Relaxed point defects in Ti6Ga2O (Fm-3m)

Each is one defect in a periodic cell, named by the atoms that it adds and removes. Nearby atoms may have rearranged, and its site needn't be the most stable one. Unless it was free, the lattice is the bulk crystal's, which may come from another functional.

One Ti vacancy (Ga12O6Ti35, charge +1, atomic moments summing to 4.2 μB), loosely relaxed in r2SCAN:
53
Lattice="8.0907 -4.0454 4.0454 8.0907 4.0454 -4.0454 4.0454 8.0907 4.0454" pbc="T T T"
Ga 10.103 1.999 -2
Ti 8.181 4.068 -2.008
Ga 10.103 6.124 -1.971
Ti 6.168 4.009 -0.061
Ti 3.925 1.906 -0.002
Ti 12.118 1.937 -0.018
Ti 8.118 2.107 0.004
O 4.066 4.007 -0.002
O 12.163 4.034 -0.032
Ti 14.274 4.028 -0.001
Ti 10.049 4.055 0.021
Ti 8.091 5.985 -0.004
Ti 12.122 6.139 0.005
O 8.112 8.09 0.035
Ti 10.214 8.149 0.034
Ti 12.23 10.097 -0.027
Ti 3.956 0.001 1.913
Ti 12.123 -0.007 1.939
Ti 8.081 4.037 1.949
Ti 12.165 8.083 1.935
Ga 10.09 -1.984 1.983
Ga 6.054 2.012 2.007
Ga 10.119 2.028 2.021
Ga 14.181 2.005 2.007
Ti 16.193 4.048 1.952
Ga 6.058 6.014 1.962
Ga 10.1 6.083 2.031
Ga 14.163 6.067 2.014
Ga 10.109 10.118 2.014
Ti 8.091 0.009 2.107
Ti 4.045 4.047 2.104
Ti 12.134 4.049 2.082
Ti 7.97 8.091 2.137
Ti 16.163 8.105 2.107
Ti 10.047 0.035 4.045
Ti 8.091 1.963 4.04
Ti 12.147 2.09 4.041
Ti 6.003 4.022 4.033
Ti 14.094 4.045 4.009
Ti 12.138 5.982 4.034
Ti 7.999 6.175 4.041
Ti 10.058 8.114 4.02
O 12.141 8.09 4.044
Ti 14.238 8.088 4.044
Ti 8.187 -1.985 4.073
Ti 10.23 4.043 4.062
O 8.119 4.077 4.055
Ti 16.167 6.148 4.051
Ti 18.099 8.083 4.051
Ti 12.235 4.015 6.029
Ga 10.136 2.036 6.085
Ga 10.115 6.067 6.067
O 12.116 4.058 8.076

One Ti vacancy (Ga12O6Ti35, charge -3, atomic moments summing to 0.9 μB), loosely relaxed in r2SCAN:
53
Lattice="8.0907 -4.0454 4.0454 8.0907 4.0454 -4.0454 4.0454 8.0907 4.0454" pbc="T T T"
Ga 10.114 2.007 -2.008
Ti 8.182 4.054 -1.993
Ga 10.117 6.1 -1.989
Ti 6.153 4.006 -0.058
Ti 3.948 1.91 -0.013
Ti 12.122 1.943 -0.02
Ti 8.125 2.11 -0.002
O 4.058 4.027 0.009
O 12.152 4.037 -0.032
Ti 14.26 4.017 -0.006
Ti 10.049 4.062 0.016
Ti 8.061 5.972 -0.013
Ti 12.139 6.138 0.013
O 8.106 8.078 0.018
Ti 10.201 8.146 0.037
Ti 12.231 10.083 -0.013
Ti 3.955 0 1.903
Ti 12.108 -0.008 1.941
Ti 8.094 4.027 1.948
Ti 16.2 4.04 1.942
Ti 12.173 8.087 1.932
Ga 10.105 -2.005 2.005
Ga 6.05 2.009 2.008
Ga 10.122 2.032 2.02
Ga 14.176 2.002 1.996
Ga 6.071 6.031 1.987
Ga 10.097 6.079 2.033
Ga 14.167 6.067 2.012
Ga 10.1 10.115 2.018
Ti 8.109 0.017 2.11
Ti 12.149 4.048 2.085
Ti 4.017 4.055 2.116
Ti 7.994 8.1 2.136
Ti 16.165 8.107 2.102
O 8.068 -4.035 4.034
Ti 8.102 1.96 4.039
Ti 12.157 2.103 4.048
Ti 6.001 4.023 4.028
Ti 14.103 4.04 4
Ti 12.156 5.977 4.028
Ti 7.995 6.184 4.041
Ti 10.041 8.104 4.03
O 12.133 8.088 4.044
Ti 14.233 8.087 4.045
Ti 8.187 -1.976 4.055
Ti 10.054 0.048 4.051
Ti 10.212 4.047 4.074
O 8.104 4.076 4.051
Ti 16.152 6.146 4.058
Ti 18.102 8.079 4.054
Ti 12.237 4.031 6.02
Ga 10.13 2.047 6.088
Ga 10.11 6.072 6.061

One Ga vacancy (Ga11O6Ti36, charge -1, atomic moments summing to 1.6 μB), relaxed in r2SCAN:
53
Lattice="8.0907 -4.0454 4.0454 8.0907 4.0454 -4.0454 4.0454 8.0907 4.0454" pbc="T T T"
Ga 10.125 2.065 -2.018
Ti 8.061 4.039 -1.926
O 12.075 4.086 -0.051
O 8.134 8.064 -0.055
Ti 10.203 0.008 0.015
O 0.043 0.05 0.019
Ti 4.086 1.93 -0.028
Ti 12.168 1.958 -0.02
Ti 8.056 2.094 0.031
Ti 6.12 4.041 -0.012
Ti 10.003 4.014 0.031
Ti 14.188 4.039 -0.01
Ti 8.062 5.966 0.001
Ti 12.166 6.175 0.026
Ti 10.229 8.119 0.035
Ti 12.158 10.068 -0.009
Ti 4.089 -0.039 1.909
Ti 12.159 -0.005 1.939
Ti 8.056 4.009 1.942
Ti 16.123 4.057 1.915
Ga 10.118 -2.03 2.048
Ga 6.019 2.02 2.016
Ga 10.115 2.029 2.007
Ga 14.181 2.022 2.019
Ga 6.074 6.067 2.013
Ga 10.123 6.059 1.972
Ga 14.157 6.075 2.018
Ti 12.18 8.109 1.952
Ga 10.123 10.113 2.013
Ti 8.059 0.019 2.096
Ti 4.067 4.066 2.11
Ti 12.161 4.058 2.077
Ti 8.1 8.095 2.063
Ti 16.176 8.096 2.115
Ti 8.028 -1.921 4.034
Ti 10.016 0.076 3.984
Ti 8.057 1.944 4.018
Ti 12.154 2.097 4.039
Ti 10.204 4.021 4.027
Ti 12.133 5.969 4.033
Ti 8.128 6.13 4.017
Ti 6.182 8.045 4.01
Ti 10.044 8.073 3.992
O 12.147 8.077 4.047
Ti 18.138 8.079 4.028
O 12.092 -0.026 4.062
O 8.103 4.036 4.051
Ti 5.999 4.09 4.055
Ti 14.092 4.056 4.05
Ti 16.168 6.144 4.061
Ti 12.127 4.022 5.984
Ga 10.115 6.063 6.049
Ga 10.117 1.993 6.073

One interstitial Ti atom (Ga12O6Ti37, charge +4), relaxed in r2SCAN:
55
Lattice="8.0907 -4.0454 4.0454 8.0907 4.0454 -4.0454 4.0454 8.0907 4.0454" pbc="T T T"
Ga 6.033 1.988 -1.963
Ga 10.153 6.084 -2.019
Ti 8.153 3.957 -1.946
Ga 10.231 1.922 -1.51
Ti 2.212 0.426 -0.083
Ti 8.131 5.997 -0.075
Ti 11.522 10.016 -0.118
Ti 14.057 0.052 0.044
Ti 4.172 1.987 0.038
Ti 6.176 4.023 -0.002
O 12.147 4.045 -0.007
Ti 14.229 4.005 -0.023
O 4.055 4.074 0.035
Ti 10.059 4.079 0.048
Ti 12.191 6.15 -0.02
Ti 10.115 7.92 -0.035
Ti 10.205 -0.082 0.106
Ti 12.227 1.943 0.137
Ti 8.066 2.055 0.075
Ga 6.175 6.036 1.839
Ti 3.986 -0.127 1.945
Ti 8.105 4.021 1.914
Ti 16.179 4.036 1.892
Ti 12.228 8.201 1.877
Ti 12.177 -0.042 2.003
Ga 6.066 1.987 2.014
Ga 10.125 2.006 2.031
Ga 10.154 6.083 2.004
Ga 14.168 6.082 2
Ti 8.087 -0.024 2.105
Ga 14.199 2.012 2.057
Ti 4.047 4.109 2.108
Ti 12.162 4.055 2.089
Ti 8.113 8.131 2.05
Ti 16.098 8.184 2.065
Ti 6.065 3.975 3.937
Ti 8.143 6.096 3.943
Ti 10.044 -0.071 4.017
Ti 8.102 1.924 3.987
Ti 12.147 2.115 4.006
O 8.132 4.011 4.012
Ti 10.215 4.051 4.007
Ti 14.096 4.095 4.01
O 16.165 4.067 3.992
Ti 12.131 6.004 4
Ti 16.25 6.154 4.039
O 4.121 7.995 4.044
O 12.143 8.066 4.01
Ti 8.04 -1.985 4.101
Ti 10.037 8.041 4.067
Ti 5.603 6.42 4.288
Ga 10.012 2.021 5.918
Ti 12.199 3.977 5.999
Ga 14.169 6.102 6.004
Ga 10.121 6.038 6.065

One interstitial Ti atom (Ga12O6Ti37, charge -2), loosely relaxed in r2SCAN:
55
Lattice="8.0907 -4.0454 4.0454 8.0907 4.0454 -4.0454 4.0454 8.0907 4.0454" pbc="T T T"
Ga 6.101 2.042 -1.995
Ga 10.013 6.018 -2.016
Ti 8.039 4.069 -1.9
Ga 10.119 2.244 -1.791
O 0.047 -0.013 0.026
O 8.171 0.052 -0.011
Ti 10.262 0.059 -0.006
Ti 4.062 1.899 0.023
O 12.223 4.006 0.03
Ti 14.318 4.085 0.004
Ti 11.762 5.96 0.014
O 8.101 8.07 -0.014
Ti 12.108 10.058 -0.034
Ti 14.142 0.027 0.06
Ti 12.234 1.976 0.126
Ti 8.125 2.146 0.072
Ti 6.121 4.003 0.101
Ti 10.066 4.053 0.127
Ti 8.064 5.964 0.1
Ti 10.16 8.146 0.098
Ti 12.17 -0.04 1.946
Ga 6.189 1.804 1.895
Ti 3.545 4.091 1.882
Ti 16.208 4.101 1.942
Ti 12.19 8.123 1.938
Ga 10.137 -2.026 2.034
Ti 4.119 -0.009 1.971
Ga 14.208 6.17 1.952
Ga 6.174 -1.977 2.05
Ti 8.164 -0.031 2.1
Ga 14.204 2.028 2.083
Ga 10.165 2.059 2.059
Ti 8.041 4.052 2.072
Ti 12.254 4.094 2.119
Ga 6.068 6.016 2.099
Ga 10.144 6.097 2.055
Ti 8.07 8.155 2.083
Ti 16.361 8.206 2.219
Ti 5.193 3.589 3.351
Ti 9.988 0.029 3.982
O 12.122 -0.018 3.982
Ti 8.071 2.062 3.986
Ti 10.369 4.087 4.016
Ti 12.229 6.046 4.031
Ti 8.27 6.255 3.992
Ti 10.113 8.081 3.993
Ti 8.085 -1.971 4.115
Ti 12.201 2.108 4.066
O 8.399 4.114 4.138
Ti 14.11 4.083 4.074
Ti 16.199 6.152 4.091
Ti 6.169 8.036 4.07
Ti 6.509 4.59 4.585
Ti 12.179 4.081 6.003
Ga 10.081 2.103 6.082

One interstitial Ti atom (Ga12O6Ti37, charge -4), loosely relaxed in r2SCAN:
55
Lattice="8.0907 -4.0454 4.0454 8.0907 4.0454 -4.0454 4.0454 8.0907 4.0454" pbc="T T T"
Ti 8.517 4.07 -2.15
Ga 10.142 6.105 -2.044
Ti 6.912 3.461 -0.522
Ti 8.53 1.879 -0.094
Ti 4.115 2.063 -0.071
O 12.171 3.991 -0.082
Ti 2.14 0.07 -0.004
Ti 12.149 1.897 -0.004
Ti 14.261 4.043 -0.004
Ti 10.097 4.119 -0.003
Ti 8.11 5.982 -0.032
Ti 12.198 6.104 -0.037
Ti 10.17 8.025 -0.012
O 8.055 8.055 0.025
Ti 14.067 -0.053 0.07
Ti 12.147 10.033 0.088
Ti 5.598 4.673 0.487
Ga 10.056 9.925 1.845
Ti 4.122 0.092 1.872
Ga 6.107 2.105 1.883
Ti 8.147 4.006 1.906
Ti 12.217 7.974 1.866
Ti 8.029 -0.007 2.034
Ti 12.159 -0.041 2.017
Ga 10.125 2.007 1.972
Ti 16.151 4.031 1.954
Ti 12.16 4.113 2.018
Ga 14.19 6.029 1.979
Ga 10.123 6.052 2.008
Ga 14.305 10.075 1.951
Ga 14.151 1.928 2.092
Ti 8.104 8.072 2.132
Ti 16.228 8.051 2.072
Ti 3.878 4.041 2.183
Ga 6.119 6.249 2.268
Ti 11.891 2.21 3.944
Ti 6.019 4.013 3.942
Ti 9.861 -0.03 3.986
Ti 8.083 1.947 3.982
O 8.083 4.044 4.003
Ti 10.163 4.029 4.013
O 12.181 7.968 3.972
Ti 14.301 7.969 4.036
Ti 10.095 8.151 3.969
Ti 8.034 -1.944 4.063
O 11.824 0.076 4.083
Ti 14.054 3.956 4.065
Ti 12.149 5.901 4.052
Ti 8.209 6.133 4.089
Ti 16.154 6.092 4.057
Ti 12.075 3.992 6.023
Ga 10.054 2.021 6.094
Ga 14.138 6.043 6.067
Ga 10.123 6.053 6.056
O 12.124 4.059 8.039

One interstitial Ti atom (Ga12O6Ti37, charge -1, atomic moments summing to 0.9 μB), relaxed in r2SCAN:
55
Lattice="8.0907 -4.0454 4.0454 8.0907 4.0454 -4.0454 4.0454 8.0907 4.0454" pbc="T T T"
O 8.141 4.034 -4.016
Ga 6.102 2.045 -1.995
Ga 10.015 6.023 -2.024
Ti 8.042 4.071 -1.902
Ga 10.121 2.241 -1.801
O 8.17 0.051 -0.007
Ti 10.26 0.055 -0.013
Ti 4.053 1.899 0.019
O 12.213 4.009 0.032
Ti 14.312 4.09 -0.002
Ti 11.745 5.962 0.014
O 8.102 8.078 -0.015
Ti 12.11 10.057 -0.025
Ti 14.143 0.02 0.064
Ti 12.232 1.977 0.112
Ti 8.126 2.148 0.068
Ti 6.132 4.006 0.097
Ti 10.054 4.052 0.113
Ti 8.07 5.97 0.08
Ti 10.162 8.152 0.086
Ti 12.168 -0.032 1.944
Ga 6.193 1.814 1.887
Ti 3.561 4.084 1.885
Ti 16.209 4.105 1.935
Ti 12.173 8.121 1.944
Ga 10.137 -2.028 2.036
Ti 4.112 0.006 1.975
Ga 14.2 6.167 1.953
Ga 6.175 -1.978 2.06
Ti 8.167 -0.021 2.103
Ga 14.202 2.033 2.075
Ga 10.164 2.057 2.058
Ti 8.042 4.048 2.074
Ti 12.232 4.092 2.12
Ga 6.07 6.012 2.095
Ga 10.134 6.094 2.059
Ti 8.094 8.151 2.088
Ti 16.355 8.183 2.22
Ti 5.209 3.562 3.385
Ti 9.995 0.031 3.984
O 12.131 -0.019 3.981
Ti 8.069 2.061 3.992
Ti 10.368 4.083 4.039
Ti 12.217 6.042 4.036
Ti 8.29 6.264 4.032
Ti 10.112 8.095 4
Ti 8.088 -1.967 4.111
Ti 12.202 2.108 4.063
O 8.395 4.12 4.135
Ti 14.109 4.084 4.07
Ti 16.202 6.155 4.085
Ti 6.172 8.026 4.066
Ti 6.501 4.586 4.565
Ti 12.187 4.071 6.008
Ga 10.086 2.097 6.081

One interstitial Ga atom (Ga13O6Ti36, charge +1), loosely relaxed in r2SCAN:
55
Lattice="8.0907 -4.0454 4.0454 8.0907 4.0454 -4.0454 4.0454 8.0907 4.0454" pbc="T T T"
Ga 6.036 2.025 -1.996
Ga 10.107 6.105 -2.006
Ti 8.08 4.04 -1.943
Ga 10.121 2.003 -1.698
O 12.125 4.032 -0.055
Ti 6.035 0.052 -0.032
Ti 14.014 0.064 0.002
O 16.075 0.116 -0.007
Ti 1.964 0.319 -0.033
Ti 12.166 1.95 0.04
Ti 4.078 1.974 0.007
Ti 8.077 2.099 0.037
Ti 6.155 4.019 0
O 4.058 4.055 0.049
Ti 10.031 4.077 0.009
Ti 14.211 4.092 -0.012
Ti 8.101 5.99 -0.03
Ti 12.107 6.113 -0.013
Ti 10.151 8.037 0.021
O 8.066 8.092 0.033
Ti 11.809 10.153 -0.009
Ga 6.061 6.091 1.743
Ti 4.009 -0.047 1.869
Ti 8.108 4.042 1.938
Ti 12.17 8.104 1.878
Ga 6.088 -2.004 2.028
Ga 10.11 -1.983 1.984
Ti 12.153 -0.014 1.973
Ga 6.069 1.973 1.996
Ga 10.13 2 1.999
Ga 14.149 2.041 2.047
Ti 16.174 4.035 1.974
Ga 14.167 6.031 2.05
Ga 10.157 6.072 1.987
Ti 8.099 0.004 2.064
Ti 12.129 4.052 2.072
Ti 16.181 8.081 2.102
Ti 4.069 4.078 2.164
Ti 8.073 8.094 2.15
Ti 8.001 -1.844 4.048
Ti 10.061 -0.051 4.05
Ti 8.177 1.841 4.034
Ti 12.115 2.094 4.015
Ti 6.127 3.723 4.043
O 8.198 3.929 4.044
Ti 10.259 3.982 4.031
Ti 14.063 4.089 4.032
Ti 8.412 6.031 4.013
Ti 12.093 6.001 4.006
O 12.164 8.09 4.002
Ga 6.065 6.066 4.08
Ti 16.23 6.139 4.071
Ti 14.258 8.044 4.063
Ga 10.085 2.003 6.047
Ti 12.127 4.069 5.977

One interstitial Ga atom (Ga13O6Ti36, charge +3), loosely relaxed in r2SCAN:
55
Lattice="8.0907 -4.0454 4.0454 8.0907 4.0454 -4.0454 4.0454 8.0907 4.0454" pbc="T T T"
O 8.11 4.058 -4.024
Ga 10.25 6.101 -2.112
Ga 10.159 2.084 -1.954
Ti 8.383 4.298 -1.995
Ga 6.758 2.721 -1.386
Ti 10.125 7.896 -0.166
Ti 4.129 1.956 -0.119
O 8.127 0.078 0.026
Ti 10.217 0.064 0.017
O 4.095 4.055 0.005
O 12.191 4.053 -0.013
Ti 14.253 4.071 0.018
Ti 8.154 5.992 0.037
Ti 2.12 -0.004 0.059
Ti 12.189 1.939 0.057
Ti 10.145 4.158 0.076
Ti 12.195 6.165 0.062
Ti 11.98 10.049 0.059
Ti 8.348 2.144 0.284
Ti 6.135 4.277 0.299
Ga 9.552 9.575 1.505
Ti 12.188 -0.12 1.947
Ti 4.142 0.072 1.918
Ti 16.188 3.963 1.88
Ga 6.102 -1.983 2.041
Ga 14.168 2.012 2.036
Ga 14.113 6.119 1.991
Ti 12.03 8.155 1.956
Ti 8.1 0.056 2.132
Ga 10.214 2.043 2.11
Ga 6.136 2.09 2.079
Ti 4.083 4.053 2.133
Ti 12.131 4.089 2.105
Ti 8.195 4.177 2.078
Ga 10.146 6.102 2.06
Ti 7.905 7.89 2.06
Ti 16.215 8.165 2.127
Ga 5.973 6.097 2.156
Ti 15.974 6.07 3.862
Ti 8.093 -1.932 4.019
Ti 10.095 0.006 4.047
Ti 13.999 4.002 4.037
O 16.067 3.97 3.954
Ti 12.146 6.053 4.042
Ti 10.069 8.173 3.953
Ti 8.118 1.961 4.083
Ti 12.127 2.096 4.07
Ti 5.97 4.138 4.107
O 8.09 4.07 4.123
Ti 10.219 4.077 4.091
Ti 8.169 6.177 4.136
Ti 18.121 7.983 4.075
Ti 12.109 4.059 6.026
Ga 10.094 2.001 6.062
Ga 14.139 6.065 6.056

One interstitial Ga atom (Ga13O6Ti36, charge -1, atomic moments summing to 1.7 μB), loosely relaxed in r2SCAN:
55
Lattice="8.0907 -4.0454 4.0454 8.0907 4.0454 -4.0454 4.0454 8.0907 4.0454" pbc="T T T"
O 8.103 4.039 -4.001
Ga 10.24 6.087 -2.119
Ga 10.165 2.079 -1.963
Ti 8.364 4.276 -1.97
Ga 6.721 2.66 -1.333
Ti 10.085 7.88 -0.214
Ti 6.051 0.103 -0.068
Ti 4.177 1.951 -0.093
Ti 10.236 0.047 0.024
O 8.154 0.077 0.035
O 4.1 4.057 0.009
O 12.18 4.061 -0.008
Ti 14.239 4.076 0.03
Ti 8.136 5.997 0.021
Ti 2.125 0.015 0.051
Ti 12.183 1.944 0.073
Ti 10.14 4.178 0.08
Ti 12.201 6.174 0.06
Ti 11.971 10.043 0.07
Ti 8.391 2.145 0.297
Ti 6.137 4.291 0.322
Ga 9.54 9.595 1.437
Ti 16.165 3.952 1.846
Ti 4.15 0.077 1.934
Ga 6.106 -1.976 2.05
Ti 12.222 -0.132 1.963
Ga 14.152 1.997 2.031
Ga 10.143 6.129 2.049
Ga 14.098 6.137 1.975
Ti 7.882 7.893 2.016
Ti 12.016 8.196 1.968
Ga 10.224 2.035 2.125
Ga 6.145 2.086 2.082
Ti 4.1 4.036 2.137
Ti 12.126 4.087 2.107
Ti 8.201 4.197 2.071
Ti 16.246 8.192 2.109
Ti 8.098 0.035 2.152
Ga 5.972 6.102 2.166
Ti 15.954 6.044 3.788
O 16.028 3.966 3.909
Ti 8.091 -1.949 4.024
Ti 13.965 3.998 4.042
Ti 12.141 6.059 4.05
Ti 10.115 -0.017 4.052
Ti 8.13 1.957 4.085
Ti 12.108 2.101 4.088
O 8.109 4.065 4.104
Ti 10.233 4.09 4.082
Ti 5.998 4.156 4.115
Ti 8.184 6.193 4.131
Ti 18.119 7.994 4.083
Ti 12.088 4.057 6.047
Ga 10.1 1.994 6.061
Ga 14.148 6.061 6.062

One interstitial Ga atom (Ga13O6Ti36, charge -2, atomic moments summing to 0.9 μB), loosely relaxed in r2SCAN:
55
Lattice="8.0907 -4.0454 4.0454 8.0907 4.0454 -4.0454 4.0454 8.0907 4.0454" pbc="T T T"
Ga 10.108 5.995 -2.034
Ti 8.272 3.828 -1.914
Ga 10.124 2.034 -0.876
Ti 11.941 10.127 -0.322
Ti 4.045 1.901 0.049
Ti 14.278 4.047 0.015
O 12.212 4.055 -0.014
Ti 8.101 6.022 -0.01
Ti 12.153 6.148 0.021
Ti 10.204 8.084 -0.041
Ti 6.13 4.006 0.051
Ti 7.906 1.964 0.223
Ti 12.356 1.966 0.226
Ti 10.167 4.229 0.248
Ga 14.115 10.096 0.913
Ti 8.047 4.074 1.885
Ti 16.223 4.059 1.894
Ga 6.052 6.096 1.943
Ti 12.322 8.341 1.877
Ti 3.836 -0.262 1.959
Ti 12.232 -0.136 1.985
Ga 5.962 1.901 1.998
Ga 10.13 1.999 1.984
Ti 3.932 4.003 2.019
Ga 14.18 6.139 1.963
Ga 10.185 6.195 1.969
Ti 8.131 8.249 1.982
Ti 15.971 8.358 2.014
Ga 10.175 10.121 1.985
Ti 8.051 -0.123 2.086
Ga 14.25 1.972 2.094
Ti 12.283 4.031 2.115
Ti 6.044 3.903 3.697
Ti 8.201 6.139 3.698
Ti 6.106 8.231 3.805
Ti 8.093 1.937 3.9
Ti 10.171 4.092 3.863
Ti 12.11 6.012 3.914
Ti 16.226 6.2 3.926
Ti 10.014 -0.068 3.974
O 12.114 -0.009 4.013
Ti 12.157 2.111 4.026
O 8.104 4.032 4.012
Ti 14.122 4.131 4.038
O 16.209 4.085 3.967
O 12.076 8.041 3.987
Ti 9.97 8.059 4.045
Ti 18.132 8.103 3.98
Ti 8.058 -1.978 4.099
Ti 14.177 7.89 4.22
Ga 10.046 2.061 5.914
Ti 12.073 4.118 5.87
Ga 10.049 6.063 6.026
Ga 14.162 6.058 6.04
O 12.109 4.075 8.044

One interstitial O atom (Ga12O7Ti36, charge +2), relaxed in r2SCAN:
55
Lattice="8.0907 -4.0454 4.0454 8.0907 4.0454 -4.0454 4.0454 8.0907 4.0454" pbc="T T T"
Ti 8.055 4.056 -2.024
Ga 10.116 6.088 -2.041
Ti 2.096 0.014 0.027
Ti 5.983 -0.005 0.013
Ti 10.195 -0.002 0.002
Ti 4.06 1.94 0.021
Ti 12.115 1.939 -0.005
Ti 8.105 2.006 0.049
Ti 6.049 4.011 0.023
O 8.088 4.049 0.001
O 12.155 4.043 0.014
Ti 10.128 4.087 -0.023
Ti 14.226 4.051 -0.008
Ti 8.076 6.092 -0.047
Ti 12.12 6.156 -0.021
Ti 10.198 8.101 -0.011
Ti 12.12 10.031 0.019
Ti 12.148 -0.012 1.94
Ti 16.17 4.047 1.92
Ti 12.149 8.101 1.942
Ga 6.065 -2.02 2.027
Ga 10.116 -2.025 2.032
Ti 4.03 -0.005 1.954
Ga 6.065 2.009 2.042
Ga 10.132 2.011 2.041
Ga 14.137 2.042 2.005
Ti 8.127 4.042 2.026
Ga 6.054 6.089 2.04
Ga 10.134 6.091 2.036
Ga 14.155 6.076 2.015
Ga 10.093 10.096 2.01
Ga 14.17 10.096 2.008
Ti 8.102 0.004 2.125
Ti 4.06 4.056 2.092
Ti 12.123 4.065 2.106
Ti 8.078 8.083 2.105
Ti 16.185 8.092 2.089
O 12.114 0.009 4.033
Ti 8.098 1.931 4.019
Ti 5.993 4.035 4.019
Ti 10.203 4.051 4.049
Ti 14.076 4.053 4.045
O 16.182 4.08 4.035
Ti 16.163 6.147 4.04
Ti 8.105 6.155 4.029
Ti 18.113 8.09 4.043
Ti 8.083 -1.926 4.071
Ti 10.044 0.001 4.054
Ti 12.154 2.113 4.051
O 8.095 4.044 4.063
Ti 12.153 5.994 4.053
O 12.133 8.063 4.056
Ti 12.132 4.049 6.003
Ga 10.116 2.025 6.065
O 12.13 4.051 8.075

One interstitial O atom (Ga12O7Ti36, charge +4, atomic moments summing to 1.7 μB), relaxed in r2SCAN:
55
Lattice="8.0907 -4.0454 4.0454 8.0907 4.0454 -4.0454 4.0454 8.0907 4.0454" pbc="T T T"
Ti 8.077 4.012 -2.036
Ga 10.115 6.081 -2.033
Ti 2.11 0.014 0.014
Ti 5.981 0.016 0.014
Ti 4.07 1.945 -0.015
Ti 12.105 1.932 -0.011
Ti 8.101 2.007 -0.029
Ti 6.053 4.035 0.014
O 8.09 4.048 0
O 12.16 4.042 0.007
Ti 10.127 4.062 -0.013
Ti 14.235 4.051 -0.003
Ti 8.079 6.089 0.031
Ti 12.11 6.151 0.016
Ti 10.2 8.082 -0.013
Ti 12.13 10.024 -0.002
Ti 4.022 -0.018 1.945
Ti 12.167 -0.013 1.933
Ti 16.184 4.031 1.941
Ti 12.142 8.091 1.931
Ga 6.069 -2.015 2.027
Ga 10.111 -2.016 2.031
Ga 6.066 2.015 2.034
Ga 10.125 2.011 2.036
Ga 14.145 2.04 2.01
Ti 8.103 4.084 2.037
Ga 6.053 6.092 2.046
Ga 10.127 6.095 2.045
Ga 14.159 6.067 2.016
Ga 10.1 10.093 2.002
Ga 14.171 10.095 2.001
Ti 8.087 0.02 2.106
Ti 4.067 4.068 2.101
Ti 12.103 4.063 2.114
Ti 8.084 8.097 2.116
Ti 16.183 8.098 2.098
Ti 10.036 0 4.049
O 12.111 0.009 4.04
Ti 8.089 1.944 4.021
Ti 5.979 4.037 4.032
Ti 14.08 4.056 4.046
O 16.184 4.079 4.048
Ti 12.14 5.997 4.044
Ti 16.176 6.146 4.048
Ti 8.095 6.163 4.048
O 12.132 8.063 4.044
Ti 14.235 8.085 4.047
Ti 18.126 8.094 4.04
Ti 8.092 -1.939 4.07
Ti 12.165 2.118 4.057
Ti 10.191 4.048 4.052
O 8.086 4.05 4.074
Ti 12.133 4.043 5.994
Ga 10.112 2.02 6.065
O 12.14 4.046 8.062

Ti in place of one O atom (Ga12O5Ti37, charge -2), loosely relaxed in r2SCAN:
54
Lattice="8.0907 -4.0454 4.0454 8.0907 4.0454 -4.0454 4.0454 8.0907 4.0454" pbc="T T T"
Ga 10.143 6.024 -2.05
Ga 10.161 2.024 -2.003
Ti 8.103 4.037 -2.04
O 8.13 0.048 0.012
Ti 4.091 1.886 -0.003
Ti 8.142 2.131 -0.005
O 4.061 3.984 0.033
Ti 6.162 4.026 -0.04
Ti 14.25 3.989 0.017
Ti 10.044 4.1 0.022
O 12.165 4.119 0.032
Ti 8.12 5.97 -0.026
Ti 12.166 6.178 0.009
O 8.131 8.083 -0.034
Ti 10.23 8.075 -0.019
Ti 11.879 2.093 0.07
Ti 12.392 9.909 0.081
Ti 13.564 0.461 0.44
Ti 4.084 -0.022 1.949
Ti 8.098 4.042 1.949
Ti 16.212 3.96 1.914
Ga 10.15 10.16 1.933
Ga 6.104 1.999 2.009
Ga 6.111 6.044 1.985
Ga 10.124 6.093 2.037
Ga 14.212 6.056 1.996
Ti 12.184 8.06 1.957
Ti 8.092 -0.062 2.102
Ti 11.894 -0.021 2.061
Ga 10.056 2.036 2.066
Ti 4.106 3.995 2.068
Ti 8.134 8.096 2.073
Ti 16.241 8.142 2.093
Ga 14.163 2.159 2.184
Ti 12.094 4.087 2.16
Ti 18.979 7.536 3.391
Ti 10.038 -0.107 4.005
Ti 8.075 1.922 4.013
Ti 12.129 2.073 4.023
Ti 6.059 4.007 4.038
O 8.134 4.041 4.049
Ti 14.142 4.08 4.013
Ti 12.176 6.049 3.975
Ti 16.283 6.136 4.018
Ti 8.103 6.165 4.035
Ti 14.272 8.04 4
Ti 6.112 8.071 4.038
Ti 10.071 8.09 4.034
Ti 8.059 -2.099 4.087
Ti 10.204 4.095 4.1
Ti 12.412 4.177 5.817
Ga 10.051 1.779 5.854
Ga 14.211 6.066 6.039
Ga 10.151 6.008 6.126

Ti in place of one O atom (Ga12O5Ti37, charge -4), loosely relaxed in r2SCAN:
54
Lattice="8.0907 -4.0454 4.0454 8.0907 4.0454 -4.0454 4.0454 8.0907 4.0454" pbc="T T T"
Ga 10.127 6.032 -2.062
Ga 10.164 2.019 -1.992
Ti 8.126 4.06 -2.042
Ti 6.172 4.048 -0.06
Ti 6.022 0.009 -0.004
O 8.132 0.052 0.03
Ti 4.066 1.894 -0.047
Ti 8.147 2.136 -0.013
Ti 11.889 2.091 0.04
O 4.078 3.978 0.012
Ti 14.244 4.01 0.019
Ti 10.044 4.126 0.018
O 12.157 4.12 0.023
Ti 8.13 5.989 -0.029
Ti 12.147 6.186 -0.021
Ti 10.222 8.089 -0.005
Ti 12.435 9.843 0.131
Ti 13.582 0.442 0.452
Ti 4.063 0.018 1.94
Ti 16.231 3.99 1.904
Ti 8.108 4.062 1.944
Ga 10.175 10.16 1.927
Ti 11.873 0.021 2.048
Ga 6.098 2.01 1.996
Ga 6.104 6.04 1.987
Ga 10.119 6.091 2.04
Ga 14.216 6.057 2.006
Ti 12.17 7.986 1.991
Ga 6.091 -2.09 2.09
Ti 8.086 -0.054 2.11
Ga 10.058 2.053 2.052
Ti 4.066 3.992 2.054
Ti 8.134 8.069 2.074
Ti 16.25 8.112 2.1
Ga 14.17 2.172 2.175
Ti 12.106 4.108 2.156
Ti 18.995 7.46 3.456
Ti 10.044 -0.094 3.999
Ti 8.088 1.925 4.001
Ti 12.121 2.06 4.026
Ti 6.062 3.982 4.017
O 16.213 4.045 4.005
Ti 14.132 4.076 4.034
Ti 12.142 6.04 3.998
Ti 16.288 6.134 4.035
Ti 14.268 8.025 3.999
Ti 6.107 8.054 4.016
Ti 8.063 -2.081 4.065
O 8.134 4.045 4.052
Ti 10.205 4.081 4.106
Ti 8.112 6.157 4.068
Ga 10.072 1.795 5.835
Ti 12.403 4.168 5.843
Ga 14.207 6.066 6.045
